Relaxed surfaces of Ba2ZnTeO2 (P4/mbm)

Miller indices refer to the conventional cell with roughly a = 6.1 Å, c = 7.3 Å. A slab's termination, or an adsorbate's site, needn't be the most stable one. Unless it was free, the lattice is the bulk crystal's, which may come from another functional.

A (001) slab (8 Ba, 8 O, 4 Te and 4 Zn atoms), relaxed in r2SCAN with the first 6 atoms held:
24
Lattice="6.0832 0 0 0 6.0832 0 0 0 30.7786" pbc="T T F"
Ba 0 0 13.394
Ba 3.042 3.042 13.394
Te 3.042 0 15.389
Te 0 3.042 15.389
Ba 0 0 17.384
Ba 3.042 3.042 17.384
Te 3.042 0 8.387
Ba 0 0 9.946
Ba 3.042 3.042 9.946
Zn 3.042 0 11.327
O 4.798 1.757 11.539
O 1.285 4.327 11.539
O 1.717 1.324 11.705
Zn 0 3.042 11.743
O 4.366 4.759 11.705
Zn 3.042 0 19.035
O 4.759 1.717 19.073
O 1.324 4.366 19.073
O 1.757 1.285 19.24
O 4.327 4.798 19.24
Zn 0 3.042 19.452
Ba 0 0 20.833
Ba 3.042 3.042 20.833
Te 0 3.042 22.391

A (001) slab (8 Ba, 8 O, 4 Te and 4 Zn atoms), relaxed in r2SCAN with the first 12 atoms held:
24
Lattice="6.0832 0 0 0 6.0832 0 0 0 28.7836" pbc="T T F"
Ba 0 0 11.399
Ba 3.042 3.042 11.399
Te 3.042 0 13.394
Te 0 3.042 13.394
Ba 0 0 15.389
Ba 3.042 3.042 15.389
Zn 3.042 0 17.139
O 1.744 1.297 17.139
O 4.786 1.744 17.139
Zn 0 3.042 17.139
O 1.297 4.339 17.139
O 4.339 4.786 17.139
Ba 0 0 7.919
Ba 3.042 3.042 7.919
O 1.72 1.321 9.527
O 4.762 1.72 9.527
O 1.321 4.363 9.527
O 4.363 4.762 9.527
Zn 3.042 0 9.588
Zn 0 3.042 9.588
Ba 0 0 18.952
Ba 3.042 3.042 18.952
Te 3.042 0 20.809
Te 0 3.042 20.809

A (102) slab (16 Ba, 16 O, 8 Te and 8 Zn atoms), relaxed in r2SCAN with the first 16 atoms held:
48
Lattice="6.0832 0 0 0 14.2867 0 0 0 28.3214" pbc="T T F"
Ba 0 3.009 11.873
O 4.786 5.411 12.449
O 1.744 5.031 12.683
Ba 3.042 7.433 13.259
Zn 3.042 3.926 13.363
Te 3.042 11.069 13.363
Ba 3.042 0.419 13.468
O 4.339 2.821 14.044
O 1.297 2.441 14.278
Ba 0 4.843 14.853
Zn 0 1.336 14.958
Te 0 8.479 14.958
Ba 0 12.115 15.062
O 4.786 0.231 15.638
O 1.744 14.137 15.872
Ba 3.042 2.253 16.448
O 1.122 13.133 8.258
Ba 0.292 1.049 8.6
Te 0.083 4.96 8.783
Ba 5.868 8.402 8.783
Zn 0.178 11.718 8.845
O 4.817 10.712 9.298
O 1.537 10.26 9.633
Ba 3.053 12.478 9.913
Te 3.169 1.938 10.136
Ba 3.121 5.482 10.264
Zn 2.733 9.059 10.347
O 4.207 8.031 10.701
O 1.253 7.737 11.115
Zn 0.102 6.318 11.576
Ba 5.966 10.048 11.794
Te 0.012 13.693 11.805
Te 3.053 5.856 16.517
Ba 2.924 9.501 16.527
Zn 3.143 13.23 16.745
O 4.294 11.812 17.206
O 1.166 11.518 17.621
Zn 5.775 10.49 17.975
Ba 0.079 14.067 18.057
Te 0.127 3.324 18.185
Ba 0.011 7.07 18.408
O 4.578 9.289 18.688
O 1.776 8.837 19.023
Te 3.125 0.302 19.539
Zn 3.22 7.83 19.477
Ba 2.827 11.147 19.538
Ba 3.333 4.213 19.722
O 4.164 6.416 20.064

A (112) slab (16 Ba, 16 O, 8 Te and 8 Zn atoms), relaxed in r2SCAN with the first 22 atoms held:
48
Lattice="8.6029 0 0 0 11.4061 0 0 0 26.6825" pbc="T T F"
Ba 0 6.066 11.837
Ba 4.301 6.066 11.837
Zn 2.151 3.295 11.929
O 4.617 3.295 11.929
Zn 6.452 3.295 11.929
O 8.287 3.295 11.929
Te 2.151 8.998 11.929
Te 6.452 8.998 11.929
Ba 0 0.524 12.022
Ba 4.301 0.524 12.022
O 2.151 1.912 13.134
O 6.452 1.435 13.549
Ba 0 2.822 14.661
Ba 4.301 2.822 14.661
O 0.316 0.051 14.753
Zn 2.151 0.051 14.753
O 3.986 0.051 14.753
Zn 6.452 0.051 14.753
Te 2.151 5.754 14.753
Te 6.452 5.754 14.753
Ba 0 8.686 14.846
Ba 4.301 8.686 14.846
O 6.452 8.172 8.247
Ba 4.41 9.27 8.976
Ba 8.494 9.27 8.976
Te 2.151 0.94 9.117
Zn 6.452 6.608 9.127
Te 6.452 0.957 9.171
Ba 4.316 3.673 9.244
Ba 8.588 3.673 9.244
O 0.359 6.61 9.255
O 3.943 6.61 9.255
Zn 2.151 6.463 9.39
O 6.452 5.073 10.115
O 2.151 4.671 10.693
O 6.452 10.081 15.99
O 2.151 9.68 16.567
Zn 6.452 8.29 17.292
O 4.66 8.143 17.428
O 8.244 8.143 17.428
Ba 0.015 11.08 17.438
Ba 4.287 11.08 17.438
Te 2.151 2.389 17.511
Te 6.452 2.406 17.565
Zn 2.151 8.144 17.555
Ba 0.108 5.483 17.706
Ba 4.193 5.483 17.706
O 2.151 6.58 18.436

A (101) slab (24 Ba, 24 O, 12 Te and 12 Zn atoms), relaxed in r2SCAN with the first 28 atoms held:
72
Lattice="9.6486 0 0 0 12.1664 0 0 0 29.9655" pbc="T T F"
Te 6.802 0 12.622
Zn 1.978 3.042 12.622
Te 6.802 6.083 12.622
Zn 1.978 9.125 12.622
O 1.16 1.744 13.629
O 1.16 7.827 13.629
Ba 3.336 0 13.725
Ba 3.336 6.083 13.725
Ba 8.351 3.042 13.88
Ba 8.351 9.125 13.88
O 0.878 4.786 13.976
O 0.878 10.869 13.976
Zn 0.06 0 14.983
Te 4.885 3.042 14.983
Zn 0.06 6.083 14.983
Te 4.885 9.125 14.983
O 8.891 1.297 15.99
O 8.891 7.381 15.99
Ba 1.418 3.042 16.086
Ba 1.418 9.125 16.086
Ba 6.433 0 16.241
Ba 6.433 6.083 16.241
O 8.609 4.339 16.337
O 8.609 10.422 16.337
Te 2.967 0 17.344
Zn 7.791 3.042 17.344
Te 2.967 6.083 17.344
Zn 7.791 9.125 17.344
Te 1.775 0.049 7.976
Ba 6.792 5.865 8.934
Zn 6.183 9.263 8.858
Ba 6.967 0.396 8.969
Ba 2.729 3.129 9.129
O 5.043 7.779 9.141
Ba 2.752 9.25 9.111
O 5.024 1.697 9.265
O 4.658 4.836 9.438
O 5.073 10.733 9.38
Te 8.636 8.982 9.536
Zn 3.808 0.257 9.739
Te 8.875 3.215 10.11
Zn 3.973 6.297 10.28
O 2.933 7.46 11.249
O 3.018 1.357 11.342
Ba 0.739 0.088 11.395
Ba 5.209 3.026 11.423
Ba 0.62 6.06 11.579
Ba 5.156 9.237 11.647
O 2.758 10.388 11.586
O 2.748 4.419 11.688
Ba 4.662 3.064 18.34
O 6.989 7.805 18.288
O 7.094 1.718 18.386
Ba 9.145 12.101 18.403
Ba 9.044 6.1 18.53
Ba 4.505 8.949 18.539
O 6.818 10.913 18.626
O 6.744 4.619 18.673
Zn 5.657 11.902 19.724
Te 0.858 9.113 19.836
Zn 6.048 5.723 20.198
O 4.927 7.255 20.417
O 4.93 1.273 20.634
Te 1.211 2.591 20.633
O 4.85 10.42 20.701
Ba 7.139 2.836 20.824
O 4.693 4.209 20.838
Ba 6.964 8.876 20.842
Ba 2.903 6.106 20.98
Zn 3.688 2.658 21.149
Ba 2.859 11.566 21.128
Te 8.113 5.855 21.955
